Relaxed structures: CdSe0.125Te0.875/Hg0.375Mg0.625Te on MgTe(110)

Each layer is strained to the substrate's lattice, and an alloy is one quasirandom cell.

Bulk Hg0.375Mg0.625Te, strained in its (110) plane (6 Hg, 10 Mg and 16 Te atoms), relaxed in r2SCAN+rVV10:
32
Lattice="9.1245 0 0 0 12.904 0 0 0 9.2078" pbc="T T T"
Te 2.288 4.841 1.15
Mg 4.559 0.001 1.15
Te 6.841 4.794 1.151
Hg 4.577 6.496 1.151
Hg 9.113 6.473 1.151
Te 6.797 11.247 1.152
Te 2.314 11.258 1.152
Hg 9.116 12.896 1.151
Te 4.61 1.567 3.453
Te 9.097 1.604 3.482
Hg 2.298 3.215 3.455
Mg 6.842 3.232 3.455
Te 4.562 8.091 3.498
Te 9.121 8.117 3.452
Mg 2.286 9.689 3.458
Mg 6.836 9.689 3.459
Te 6.802 4.804 5.755
Te 2.297 4.86 5.754
Mg 4.569 6.457 5.756
Hg 9.098 6.468 5.754
Te 2.281 11.289 5.756
Te 6.846 11.285 5.756
Mg 0.001 12.893 5.755
Mg 4.562 12.896 5.754
Te 9.097 1.603 8.027
Te 4.562 8.091 8.013
Te 4.61 1.567 8.055
Hg 2.298 3.215 8.052
Mg 6.842 3.232 8.056
Te 9.121 8.117 8.057
Mg 2.285 9.689 8.054
Mg 6.837 9.689 8.053

A superlattice of the two layers (32 Cd, 12 Hg, 20 Mg, 4 Se and 60 Te atoms), relaxed in r2SCAN:
128
Lattice="9.1245 0 0 0 12.904 0 0 0 36.8013" pbc="T T T"
Cd 4.557 0.015 1.134
Te 6.859 4.774 1.101
Cd 4.566 6.421 1.125
Cd 9.12 6.453 1.108
Te 2.256 11.3 1.107
Te 6.867 11.293 1.149
Cd 0.004 0.102 1.248
Te 2.265 4.794 1.182
Te 4.543 1.641 3.437
Cd 6.939 3.145 3.421
Te 4.547 8.01 3.449
Cd 6.841 9.645 3.442
Cd 2.284 9.68 3.411
Se 0.024 1.636 3.454
Cd 2.192 3.225 3.542
Te 0.016 8.014 3.45
Cd 9.122 0.088 5.638
Cd 4.566 0.002 5.724
Se 2.267 4.797 5.724
Te 6.857 4.806 5.702
Cd 4.467 6.336 5.727
Cd 0.095 6.359 5.736
Te 2.259 11.305 5.709
Te 6.867 11.301 5.719
Cd 2.272 3.306 7.943
Te 0.021 1.615 8.021
Te 4.54 1.628 8.022
Cd 6.849 3.226 8.027
Te 0.013 8.028 8.013
Te 4.548 8.023 8.013
Cd 2.274 9.703 8.033
Cd 6.85 9.678 8.029
Cd 4.554 0.029 10.349
Cd 0.005 6.45 10.336
Cd 4.554 6.423 10.343
Cd 0.007 0.109 10.429
Te 2.266 4.785 10.355
Te 6.856 4.796 10.361
Te 2.259 11.31 10.352
Te 6.863 11.308 10.352
Se 0.023 1.635 12.64
Cd 2.284 9.678 12.643
Cd 6.839 9.653 12.647
Te 4.544 1.639 12.663
Cd 6.939 3.14 12.65
Cd 2.191 3.221 12.723
Te 0.012 8.021 12.667
Te 4.548 8.014 12.663
Cd 9.122 0.098 14.83
Se 2.263 4.785 14.909
Te 6.859 4.792 14.938
Cd 4.466 6.315 14.924
Cd 0.094 6.352 14.945
Te 2.257 11.314 14.933
Te 6.867 11.311 14.922
Cd 4.564 0.012 14.956
Cd 2.279 3.309 17.142
Te 0.018 1.623 17.209
Te 0.017 8.031 17.216
Te 4.547 8.027 17.186
Cd 6.85 9.671 17.219
Te 4.534 1.612 17.278
Cd 6.837 3.227 17.274
Cd 2.276 9.707 17.254
Hg 9.119 0.001 19.545
Te 2.287 4.835 19.521
Mg 4.554 0.025 19.552
Te 6.839 4.816 19.606
Hg 4.568 6.502 19.563
Hg 9.12 6.477 19.571
Te 2.321 11.283 19.593
Te 6.793 11.273 19.551
Hg 2.299 3.209 21.837
Te 4.618 1.566 21.861
Te 9.091 1.602 21.89
Mg 6.841 3.235 21.88
Te 4.564 8.109 21.905
Te 9.119 8.145 21.854
Mg 2.292 9.701 21.879
Mg 6.831 9.71 21.86
Te 2.31 4.867 24.134
Hg 9.107 6.48 24.147
Te 6.805 4.817 24.162
Mg 4.58 6.473 24.152
Te 2.288 11.299 24.162
Te 6.845 11.294 24.153
Mg 0.006 12.882 24.153
Mg 4.565 12.896 24.154
Te 4.616 1.571 26.444
Te 9.09 1.601 26.417
Hg 2.297 3.212 26.433
Mg 6.843 3.24 26.448
Te 4.56 8.101 26.407
Te 9.12 8.137 26.449
Mg 2.29 9.704 26.447
Mg 6.829 9.703 26.441
Mg 4.552 0.014 28.744
Te 2.284 4.837 28.747
Te 6.842 4.794 28.749
Hg 9.112 6.481 28.748
Te 2.315 11.268 28.749
Te 6.783 11.252 28.749
Hg 4.575 6.496 28.752
Hg 9.108 12.896 28.756
Te 4.615 1.573 31.042
Te 9.119 8.14 31.043
Te 9.088 1.599 31.098
Hg 2.294 3.212 31.059
Mg 6.842 3.242 31.051
Te 4.559 8.104 31.094
Mg 2.288 9.705 31.052
Mg 6.828 9.705 31.058
Te 6.801 4.827 33.334
Hg 9.104 6.486 33.344
Te 2.286 11.295 33.341
Mg 4.563 12.889 33.325
Te 2.309 4.881 33.351
Mg 4.579 6.49 33.358
Te 6.843 11.288 33.352
Mg 0.003 12.879 33.366
Te 4.615 1.593 35.588
Te 9.088 1.592 35.638
Hg 2.289 3.211 35.634
Mg 6.855 3.235 35.609
Te 4.564 8.097 35.636
Mg 2.289 9.702 35.627
Te 9.119 8.139 35.653
Mg 6.832 9.712 35.65
